Relaxed crystal structures

CsScCl3 (P63/mmc), relaxed in r2SCAN+rVV10:
{"group": "P6_3/mmc", "cell": {"a": 7.367, "c": 5.905}, "sites": [["Cs", "2c", "1/3", "2/3", 0.25], ["Sc", "2a", 0, 0, 0], ["Cl", "6h", 0.8345, 0.669, 0.25]]}

CsScBr3 (P63/mmc), relaxed in r2SCAN+rVV10:
{"group": "P6_3/mmc", "cell": {"a": 7.734, "c": 6.141}, "sites": [["Cs", "2c", "1/3", "2/3", 0.25], ["Sc", "2a", 0, 0, 0], ["Br", "6h", 0.8314, 0.6628, 0.25]]}

KScCl3 (P63/mmc), relaxed in r2SCAN+rVV10:
{"group": "P6_3/mmc", "cell": {"a": 7.115, "c": 5.807}, "sites": [["K", "2c", "1/3", "2/3", 0.25], ["Sc", "2a", 0, 0, 0], ["Cl", "6h", 0.8283, 0.6566, 0.25]]}

CsTiCl3 (P-6m2), relaxed in PBE:
{"group": "P-6m2", "cell": {"a": 7.635, "c": 5.73}, "sites": [["Cs", "1a", 0, 0, 0], ["Cs", "1d", "1/3", "2/3", 0.5], ["Ti", "2i", "2/3", "1/3", 0.2215], ["Cl", "3j", 0.5051, 0.4949, 0], ["Cl", "3k", 0.8188, 0.1812, 0.5]]}

Li3AsI (P63/mmc), relaxed in r2SCAN+rVV10:
{"group": "P6_3/mmc", "cell": {"a": 7.235, "c": 5.401}, "sites": [["I", "2c", "1/3", "2/3", 0.25], ["As", "2a", 0, 0, 0], ["Li", "6h", 0.836, 0.672, 0.25]]}

K3AsI (P63/mmc), relaxed in r2SCAN+rVV10:
{"group": "P6_3/mmc", "cell": {"a": 8.783, "c": 6.08}, "sites": [["I", "2c", "1/3", "2/3", 0.25], ["As", "2a", 0, 0, 0], ["K", "6h", 0.8198, 0.6396, 0.25]]}

K3AsI (P-6m2), no spin, relaxed in r2SCAN+rVV10:
{"group": "P-6m2", "cell": {"a": 8.647, "c": 6.359}, "sites": [["As", "2g", 0, 0, 0.1988], ["K", "3j", 0.812, 0.188, 0], ["K", "3k", 0.1699, 0.8301, 0.5], ["I", "1c", "1/3", "2/3", 0], ["I", "1f", "2/3", "1/3", 0.5]]}
